Relaxed surfaces of KNaCu6S4 (C2/m)

Miller indices refer to the conventional cell with roughly a = 14.4 Å, b = 3.8 Å, c = 16.1 Å, beta = 116.0°. A slab's termination, or an adsorbate's site, needn't be the most stable one. Unless it was free, the lattice is the bulk crystal's, which may come from another functional.

A (10-1) slab (24 Cu, 4 K, 4 Na and 16 S atoms), relaxed in r2SCAN+rVV10 with the first 20 atoms held:
48
Lattice="3.8242 0 0 0 16.2707 0 0 0 27.9282" pbc="T T F"
S 1.912 1.403 11.938
S 0 9.124 12.117
Na 1.912 7.034 12.21
K 0 15.162 12.206
Cu 0 2.577 12.499
S 0 4.916 12.622
Cu 1.912 10.336 12.653
S 1.912 12.653 12.762
Cu 1.912 3.935 13.564
Cu 0 11.719 13.724
Cu 1.912 1.279 14.204
Cu 0 9.063 14.364
S 0 0.345 15.166
Cu 0 2.663 15.275
S 1.912 8.082 15.306
Cu 1.912 10.421 15.429
Na 0 5.965 15.718
K 1.912 14.108 15.722
S 1.912 3.874 15.812
S 0 11.595 15.99
S 1.912 2.818 8.295
S 0 10.565 8.356
Cu 0 3.719 8.719
S 0 6.499 8.698
Cu 1.912 5.274 8.823
Na 1.912 8.497 8.773
Cu 1.912 11.485 8.76
S 1.912 14.278 8.94
K 0 0.474 9.004
Cu 0 13.054 8.969
Cu 0 5.342 10.543
Cu 1.912 3.229 10.556
Cu 0 10.816 10.605
Cu 1.912 12.958 10.673
Cu 0 0.04 17.256
Cu 1.912 2.182 17.323
Cu 1.912 7.657 17.385
Cu 0 9.769 17.372
K 1.912 12.524 18.924
S 0 14.992 18.988
Cu 1.912 16.215 18.959
Cu 0 7.724 19.105
Cu 0 1.514 19.168
Na 0 4.502 19.155
S 1.912 6.5 19.23
Cu 1.912 9.28 19.209
S 1.912 2.433 19.573
S 0 10.181 19.633

A (001) slab (12 Cu, 2 K, 2 Na and 8 S atoms), relaxed in r2SCAN+rVV10:
24
Lattice="3.8242 0 0 1.9121 7.2097 0 0 0 29.4186" pbc="T T F"
Na 1.912 5.094 8.268
S 3.824 3.025 8.874
S 3.824 6.775 9.527
Cu 3.824 0.949 9.801
Cu 1.912 2.897 10.212
Cu 3.824 4.726 10.496
Cu 1.912 0.587 11.599
Cu 1.912 6.03 11.558
Cu 3.824 2.633 11.961
S 1.912 3.954 12.343
S 3.824 0.614 12.942
K 3.824 5.575 14.374
K 1.912 1.985 15.044
S 1.912 6.946 16.477
S 3.824 3.606 17.076
Cu 1.912 4.927 17.457
Cu 3.824 6.973 17.82
Cu 3.824 1.53 17.861
Cu 1.912 2.834 18.923
Cu 3.824 4.663 19.207
Cu 1.912 6.611 19.618
S 1.912 0.785 19.892
S 1.912 4.534 20.545
Na 3.824 2.465 21.151

A (20-1) slab (24 Cu, 4 K, 4 Na and 16 S atoms), relaxed in r2SCAN+rVV10 with the first 18 atoms held:
48
Lattice="3.8242 0 0 1.9121 14.4995 0 0 0 29.1294" pbc="T T F"
Cu 3.824 4.278 12.002
Cu 3.824 11.649 12.036
K 3.824 0.176 12.77
Na 1.912 6.778 12.755
Cu 1.912 3.04 13.202
Cu 3.824 9.552 13.787
S 3.824 5.062 14.063
Cu 1.912 11.241 14.14
S 3.824 12.542 14.123
S 1.912 1.61 15.007
Cu 3.824 2.911 14.989
S 1.912 9.089 15.066
Cu 1.912 4.6 15.342
Cu 3.824 11.111 15.928
Na 3.824 7.374 16.374
K 1.912 13.976 16.36
Cu 1.912 2.503 17.093
Cu 1.912 9.874 17.128
S 3.826 1.847 7.512
S 3.824 9.956 7.924
Cu 1.914 2.263 8.41
Cu 3.826 3.894 8.43
K 3.824 13.4 8.617
Na 1.912 7.719 8.847
Cu 1.912 10.702 8.909
S 3.825 5.46 9.935
Cu 3.826 2.122 10.069
Cu 3.824 9.686 10.081
Cu 1.913 4.116 10.303
S 1.912 12.076 10.772
S 1.914 1.997 11.241
Cu 1.912 9.93 11.748
S 3.824 8.466 11.851
S 1.912 5.686 17.279
Cu 3.824 4.222 17.381
S 3.823 12.154 17.889
S 3.824 2.076 18.358
Cu 3.824 10.036 18.826
Cu 1.912 4.466 19.048
Cu 1.911 12.029 19.06
S 1.912 8.692 19.195
Cu 3.824 3.449 20.22
Na 3.824 6.432 20.282
K 1.912 0.751 20.512
Cu 1.911 10.258 20.699
Cu 3.822 11.889 20.72
S 1.912 4.195 21.205
S 1.91 12.305 21.618

A (11-4) slab (48 Cu, 8 K, 8 Na and 32 S atoms), relaxed in r2SCAN+rVV10 with the first 46 atoms held:
96
Lattice="7.4589 0 0 -3.2621 19.4613 0 0 0 25.6321" pbc="T T F"
Cu -2.076 14.788 10.637
Cu 2.77 7.746 10.702
S -1.415 8.924 10.812
Cu -2.888 17.226 10.82
S 0.389 18.385 10.949
Cu -0.116 6.32 10.951
Cu 1.668 15.721 11.135
S 2.35 9.977 11.21
K 4.739 1.914 11.315
Na -0.621 11.65 11.309
S 4.113 19.433 11.336
S 5.582 4.959 11.543
K 0.759 3.018 11.564
Na 2.857 12.742 11.569
Cu 0.568 8.672 11.744
S -0.114 14.416 11.669
S 1.848 6.008 11.93
Cu 2.352 18.072 11.928
Cu 5.124 7.167 12.058
S 3.651 15.469 12.066
Cu 4.313 9.605 12.242
Cu -0.534 16.647 12.177
Cu -1.34 19.104 12.345
Cu 2.596 7.754 13.288
Cu 4.402 17.254 13.39
Cu 1.79 10.212 13.455
Cu 6.853 0.23 13.574
S 5.064 11.39 13.566
S 2.67 1.39 13.702
Cu -1.096 8.786 13.705
Cu 0.687 18.186 13.888
S 1.369 12.443 13.964
S 6.395 2.438 14.09
K 3.759 4.379 14.068
Na -1.601 14.116 14.063
K -0.221 5.484 14.318
S 4.602 7.425 14.296
Na 1.877 15.208 14.323
S -1.094 16.882 14.422
Cu -0.412 11.138 14.498
Cu 4.634 1.077 14.681
S 0.867 8.473 14.684
Cu 4.144 9.633 14.812
S 2.671 17.934 14.82
Cu -1.514 19.112 14.931
Cu 3.332 12.07 14.996
S -0.558 6.37 7.965
S 1.283 15.807 8.131
Cu 4.57 3.106 8.276
Cu 0.612 4.332 8.31
Cu 3.553 5.579 8.288
Cu -2.101 14.975 8.271
S 6.606 2.54 8.427
S 3.281 7.772 8.351
Cu -1.12 12.54 8.4
Cu 2.338 13.717 8.411
S -2.39 17.149 8.444
K 2.342 18.902 8.385
Na 0.146 9.249 8.473
S 0.903 11.93 8.466
K 1.638 0.676 8.734
Na 3.377 10.544 8.688
Cu 1.393 6.704 8.797
S 2.649 3.68 8.98
S 4.403 13.121 9.058
Cu 3.228 15.99 9.085
Cu 5.907 4.855 9.34
Cu 5.232 7.247 9.442
Cu 0.206 14.334 9.456
Cu -0.424 16.744 9.548
Cu 3.547 5.243 10.676
Cu 0.971 2.154 14.956
Cu 1.68 10.115 16.084
Cu 6.744 0.15 16.19
Cu 1.05 12.525 16.176
Cu 6.07 2.543 16.292
Cu 5.486 10.869 16.547
S 4.312 13.737 16.574
S 1.869 3.717 16.653
Cu 3.125 0.693 16.835
K 2.88 6.721 16.898
Na -2.121 16.315 16.944
S 5.371 4.857 17.205
K -1.086 7.957 17.247
S 3.646 9.71 17.188
Cu -1.083 13.141 17.221
Cu 2.376 14.319 17.232
S 0.353 14.928 17.166
Na 1.11 17.61 17.159
Cu 0.965 1.818 17.344
Cu 3.906 3.065 17.322
S -2.026 19.087 17.281
Cu -0.052 4.291 17.356
Cu 3.357 11.883 17.361
S -0.027 11.052 17.501
S 5.076 1.027 17.667
